Relaxed crystal structures

BaV6O11 (Cmcm), relaxed in r2SCAN+U:
{"group": "Cmcm", "cell": {"a": 5.801, "b": 10.159, "c": 13.315}, "sites": [["Ba", "4c", 0, 0.1692, 0.25], ["V", "4a", 0, 0, 0], ["V", "4c", 0, 0.834, 0.25], ["V", "8d", 0.25, 0.25, 0], ["V", "8f", 0, 0.4965, 0.6469], ["O", "4c", 0, 0.6529, 0.25], ["O", "8f", 0, 0.1716, 0.5847], ["O", "8f", 0, 0.3262, 0.0765], ["O", "8g", 0.2212, 0.4279, 0.25], ["O", "16h", 0.2429, 0.0885, 0.0783]]}
